Relaxed structures: Fm-3m VN(100) on P63/mmc Zr(10-11)

9 cells of VN(100) on 4 of Zr(10-11), with [01-3] along [1-210]; the film is strained by +2.9% and −2.6% in the plane and +0.1% along its normal. The learned potential PET-MAD placed the film on the substrate, for up to three pairs of terminations. DFT then relaxed up to 6 Å on each side of the interface, with the rest of the substrate held and the rest of the film rigid, and the same atoms of each slab alone.

The interface (54 N, 54 V and 40 Zr atoms), relaxed in r2SCAN+rVV10:
148
Lattice="6.4726 0 0 -3.2363 11.7091 0 0 0 35.84" pbc="T T F"
Zr -0.006 1.281 6.662
Zr 3.23 1.281 6.662
Zr -1.624 7.136 6.662
Zr 1.612 7.136 6.662
Zr -0.01 4.511 7.05
Zr 3.226 4.511 7.05
Zr -1.628 10.366 7.05
Zr 1.608 10.366 7.05
Zr 1.626 2.523 8.932
Zr 4.862 2.523 8.932
Zr 0.008 8.378 8.932
Zr 3.244 8.378 8.932
Zr 1.617 5.689 9.424
Zr 4.853 5.689 9.424
Zr -0.002 11.543 9.424
Zr 3.235 11.543 9.424
Zr 0 3.852 11.455
Zr 3.236 3.852 11.455
Zr -1.618 9.707 11.455
Zr 1.618 9.707 11.455
Zr 1.618 1.148 11.865
Zr 4.854 1.148 11.865
Zr 0 7.003 11.865
Zr 3.236 7.003 11.865
Zr 3.165 11.055 13.945
Zr 1.646 5.146 13.979
Zr 4.918 5.205 13.985
Zr 1.475 8.379 14.15
Zr -0.102 11.12 14.06
Zr 0.116 2.364 14.2
Zr 3.427 2.479 14.267
Zr -1.667 8.351 14.255
Zr 2.744 7.078 16.354
Zr 5.183 0.749 16.726
Zr 2.067 1.315 16.68
Zr 0.295 3.68 16.794
Zr 3.734 4.235 16.778
Zr -0.531 6.697 16.763
Zr 0.73 9.569 16.791
Zr -2.434 10.024 16.752
N 2.932 8.376 18.078
N 2.555 1.689 18.836
N 1.494 5.67 18.757
N -2.116 10.779 18.83
N 5.092 0.444 18.851
N 0.093 3.157 18.92
N 3.934 4.382 18.923
N -0.942 6.942 18.859
N 0.434 9.537 18.894
V 0.536 1.172 19.079
V 4.646 2.473 19.113
V 2.094 3.59 19.126
V -0.65 4.992 19.144
V 3.505 6.447 19.053
V 1.227 7.657 19.062
V -1.703 8.744 19.092
V 2.456 10.079 19.139
V -0.198 11.487 19.058
V 5.042 0.438 20.905
V 2.465 1.636 20.905
V 1.57 5.678 20.882
V -1.119 6.886 20.906
V 0.459 9.515 20.929
V -2.07 10.872 20.889
N 0.521 1.072 21.045
V -0.042 3.032 20.997
V 4.028 4.297 20.994
N 3.461 6.273 21.049
N 0.929 7.571 21.013
V 2.887 8.24 21.014
N -1.543 8.891 21.033
N -0.121 11.461 21.027
N 4.463 2.333 21.06
N 2.009 3.667 21.055
N -0.446 5.004 21.089
N 2.432 10.214 21.077
N 5.124 0.439 23.037
N 2.559 1.736 23.033
N 1.571 5.668 23.016
N -0.999 6.959 23.027
N 0.459 9.556 23.041
N -2.026 10.862 23.02
V 4.542 2.409 23.135
N 0.041 3.046 23.063
N 4.055 4.364 23.056
N 2.925 8.246 23.058
V 0.646 1.09 23.164
V 2.109 3.743 23.165
V -0.315 5.064 23.198
V 3.59 6.349 23.196
V 0.95 7.597 23.163
V -1.49 8.957 23.168
V 2.546 10.252 23.193
V -0.006 11.537 23.196
V 4.918 0.344 25.108
N 0.423 0.994 25.108
V 2.401 1.645 25.108
N 4.379 2.295 25.108
V -0.116 2.946 25.108
N 1.862 3.596 25.108
V 3.839 4.247 25.108
N -0.656 4.897 25.108
V 1.322 5.548 25.108
N 3.3 6.198 25.108
V -1.195 6.849 25.108
N 0.783 7.499 25.108
V 2.76 8.15 25.108
N -1.734 8.8 25.108
V 0.243 9.451 25.108
N 2.221 10.101 25.108
V -2.274 10.752 25.108
N -0.296 11.402 25.108
N 4.933 0.345 27.14
N 2.416 1.646 27.14
N -0.102 2.947 27.14
N 3.854 4.248 27.14
N 1.337 5.549 27.14
N -1.18 6.85 27.14
N 2.775 8.151 27.14
N 0.258 9.452 27.14
N -2.259 10.753 27.14
V 0.439 0.997 27.249
V 4.395 2.298 27.249
V 1.877 3.599 27.249
V -0.64 4.9 27.249
V 3.316 6.201 27.249
V 0.799 7.502 27.249
V -1.718 8.803 27.249
V 2.237 10.104 27.249
V -0.28 11.405 27.249
V 4.908 0.336 29.051
V 2.391 1.637 29.051
V -0.126 2.938 29.051
V 3.83 4.239 29.051
V 1.313 5.54 29.051
V -1.205 6.841 29.051
V 2.751 8.142 29.051
V 0.234 9.443 29.051
V -2.283 10.744 29.051
N 0.421 0.987 29.296
N 4.376 2.288 29.296
N 1.859 3.589 29.296
N -0.658 4.89 29.296
N 3.297 6.191 29.296
N 0.78 7.492 29.296
N -1.737 8.793 29.296
N 2.219 10.094 29.296
N -0.299 11.395 29.296

The strained slab of Fm-3m VN(100) alone (54 N and 54 V atoms), relaxed in r2SCAN+rVV10:
108
Lattice="6.4726 0 0 -3.2363 11.7091 0 0 0 24" pbc="T T F"
N 2.771 1.761 6.736
N 4.156 4.394 6.731
N 3.102 8.218 6.729
N -0.801 6.98 6.777
N -1.946 10.855 6.755
N 0.214 3.041 6.905
N 1.632 5.621 6.916
N 0.573 9.57 6.871
N 5.247 0.438 6.964
V 0.872 1.12 7.083
V 4.686 2.461 7.089
V 2.316 3.683 7.066
V -0.42 4.994 7.068
V 3.746 6.344 7.066
V 1.217 7.662 7.07
V -1.481 8.878 7.051
V 2.627 10.161 7.075
V -0.022 11.543 7.063
V 2.618 1.667 8.839
V 4.208 4.332 8.873
V 1.552 5.657 8.928
V -0.933 6.854 8.854
V 2.976 8.247 8.861
N -1.436 8.874 8.932
V 0.642 9.489 8.931
V -1.941 10.909 8.859
V 5.149 0.371 8.988
N 0.671 1.078 9.017
N 4.631 2.35 8.978
V 0.143 3.002 8.995
N 2.199 3.677 8.964
N -0.342 4.954 9.006
N 3.571 6.276 8.979
N 1.034 7.561 9.004
N 2.585 10.198 8.998
N 0.001 11.442 8.989
N 5.28 0.444 11.026
N 2.748 1.768 10.953
N 0.223 3.038 11.031
N 4.243 4.385 10.967
N 1.716 5.632 11.001
N -0.824 6.978 10.968
N 3.105 8.254 10.963
N 0.605 9.559 11.012
N -1.882 10.862 10.967
V 0.886 1.101 11.142
V 4.701 2.44 11.063
V 2.365 3.728 11.13
V -0.226 5.093 11.129
V 3.74 6.352 11.124
V 1.189 7.607 11.122
V -1.364 8.936 11.091
V 2.702 10.23 11.131
V 0.087 11.567 11.114
V 5.091 0.345 13.046
N 0.597 0.996 13.046
V 2.574 1.646 13.046
N 4.552 2.297 13.046
V 0.057 2.947 13.046
N 2.035 3.598 13.046
V 4.013 4.248 13.046
N -0.482 4.899 13.046
V 1.496 5.549 13.046
N 3.473 6.2 13.046
V -1.022 6.85 13.046
N 0.956 7.501 13.046
V 2.934 8.151 13.046
N -1.561 8.802 13.046
V 0.417 9.452 13.046
N 2.394 10.103 13.046
V -2.1 10.753 13.046
N -0.123 11.404 13.046
N 5.106 0.346 15.078
N 2.589 1.647 15.078
N 0.072 2.948 15.078
N 4.027 4.249 15.078
N 1.51 5.55 15.078
N -1.007 6.851 15.078
N 2.949 8.152 15.078
N 0.431 9.453 15.078
N -2.086 10.754 15.078
V 0.613 0.999 15.186
V 4.568 2.3 15.186
V 2.051 3.601 15.186
V -0.466 4.902 15.186
V 3.489 6.203 15.186
V 0.972 7.504 15.186
V -1.545 8.805 15.186
V 2.411 10.106 15.186
V -0.107 11.407 15.186
V 5.082 0.338 16.989
V 2.565 1.639 16.989
V 0.047 2.94 16.989
V 4.003 4.241 16.989
V 1.486 5.542 16.989
V -1.031 6.843 16.989
V 2.924 8.144 16.989
V 0.407 9.445 16.989
V -2.11 10.746 16.989
N 0.594 0.989 17.233
N 4.55 2.29 17.233
N 2.032 3.591 17.233
N -0.485 4.892 17.233
N 3.471 6.193 17.233
N 0.954 7.494 17.233
N -1.564 8.795 17.233
N 2.392 10.096 17.233
N -0.125 11.397 17.233
